Relaxed structures from a DFT study of gaseous ZrF4(NMe3); name: tetrafluoro(trimethylamine)zirconium

They can include metastable forms and fragments. An ion may have rearranged or come apart. Learned potentials proposed many of the starting structures.

The neutral form of ZrF4(NMe3) (3 C, 4 F, 9 H, 1 N and 1 Zr atoms, singlet), relaxed in ωB97X-D3(BJ):
18
pbc="F F F"
Zr 1.9 -0.297 -0.782
F 1.09 -1.961 -1.313
F 1.412 1.286 -1.766
F 3.66 -0.569 -1.503
F 2.368 -0.086 1.075
C -0.368 1.367 0.793
N -0.324 0.05 0.133
C -0.609 -1.014 1.111
C -1.306 0.003 -0.965
H 0.378 1.397 1.598
H -1.369 1.557 1.22
H -0.137 2.151 0.058
H -0.56 -1.991 0.612
H 0.14 -0.982 1.914
H -1.615 -0.883 1.55
H -1.076 0.79 -1.695
H -1.253 -0.976 -1.461
H -2.331 0.156 -0.579

The cation of ZrF4(NMe3) (3 C, 4 F, 9 H, 1 N and 1 Zr atoms, charge +1, doublet), relaxed in ωB97X-D3(BJ):
18
pbc="F F F"
Zr 3.313 -0.991 -0.367
F 3.386 -2.167 -1.842
F 1.475 -0.378 -0.214
F 4.397 0.533 -0.621
F 3.711 -1.871 1.254
C -0.847 1.739 0.373
N -1.291 0.386 0.142
C -1.378 -0.541 1.245
C -1.557 -0.067 -1.202
H -0.741 1.93 1.447
H -1.57 2.438 -0.079
H 0.126 1.87 -0.134
H -1.746 -1.514 0.9
H -0.372 -0.647 1.686
H -2.05 -0.122 2.013
H -1.499 0.771 -1.907
H -0.804 -0.832 -1.46
H -2.554 -0.536 -1.234

The anion of ZrF4(NMe3) (3 C, 4 F, 9 H, 1 N and 1 Zr atoms, charge -1, doublet), relaxed in ωB97X-D3(BJ):
18
pbc="F F F"
Zr 1.999 -0.288 -0.834
F 0.992 -1.646 -1.924
F 1.21 1.386 -1.707
F 3.757 -1.203 -1.058
F 2.506 0.572 0.912
C -0.404 1.33 0.836
N -0.354 0.034 0.16
C -0.573 -1.054 1.107
C -1.334 -0.016 -0.925
H 0.367 1.361 1.617
H -1.405 1.509 1.286
H -0.18 2.117 0.103
H -0.487 -2.016 0.58
H 0.201 -1.018 1.888
H -1.576 -0.987 1.583
H -1.102 0.782 -1.643
H -1.249 -0.979 -1.444
H -2.367 0.116 -0.537

The neutral form of ZrF3(NMe3) (3 C, 3 F, 9 H, 1 N and 1 Zr atoms, doublet), relaxed in ωB97X-D3(BJ):
17
pbc="F F F"
Zr 1.554 -0.569 1.392
F 1.992 -1.819 -0.043
F 3.193 -0.028 2.265
F 0.081 -0.421 2.665
C -1.063 -1.047 -0.223
N -0.141 0.103 -0.152
C -0.854 1.295 0.339
C 0.439 0.372 -1.479
H -1.898 -0.841 -0.918
H -0.514 -1.931 -0.577
H -1.472 -1.246 0.777
H -1.665 1.578 -0.357
H -0.147 2.134 0.421
H -1.276 1.088 1.33
H 1.148 1.209 -1.404
H -0.353 0.638 -2.203
H 0.976 -0.518 -1.832

The cation of ZrF3(NMe3) (3 C, 3 F, 9 H, 1 N and 1 Zr atoms, charge +1, singlet), relaxed in ωB97X-D3(BJ):
17
pbc="F F F"
Zr 1.379 -0.633 1.297
F 2.075 -2.162 0.46
F 2.549 0.831 1.399
F 0.365 -0.956 2.843
C -1.146 -1.023 -0.296
N -0.143 0.067 -0.138
C -0.767 1.294 0.43
C 0.539 0.359 -1.43
H -1.932 -0.711 -1.002
H -0.654 -1.926 -0.688
H -1.61 -1.243 0.678
H -1.542 1.673 -0.255
H 0 2.071 0.564
H -1.233 1.058 1.398
H 1.297 1.142 -1.279
H -0.195 0.713 -2.17
H 1.017 -0.555 -1.812

The anion of ZrF3(NMe3) (3 C, 3 F, 9 H, 1 N and 1 Zr atoms, charge -1, singlet), relaxed in ωB97X-D3(BJ):
17
pbc="F F F"
Zr 1.678 -0.519 1.448
F 2.172 -1.492 -0.221
F 3.199 -0.79 2.652
F 0.185 0.06 2.636
C -1.037 -1.05 -0.152
N -0.17 0.128 -0.187
C -0.897 1.317 0.26
C 0.355 0.343 -1.537
H -1.911 -0.929 -0.828
H -0.46 -1.935 -0.46
H -1.393 -1.208 0.876
H -1.739 1.547 -0.429
H -0.204 2.171 0.29
H -1.274 1.154 1.277
H 1.056 1.191 -1.517
H -0.469 0.559 -2.25
H 0.911 -0.546 -1.858
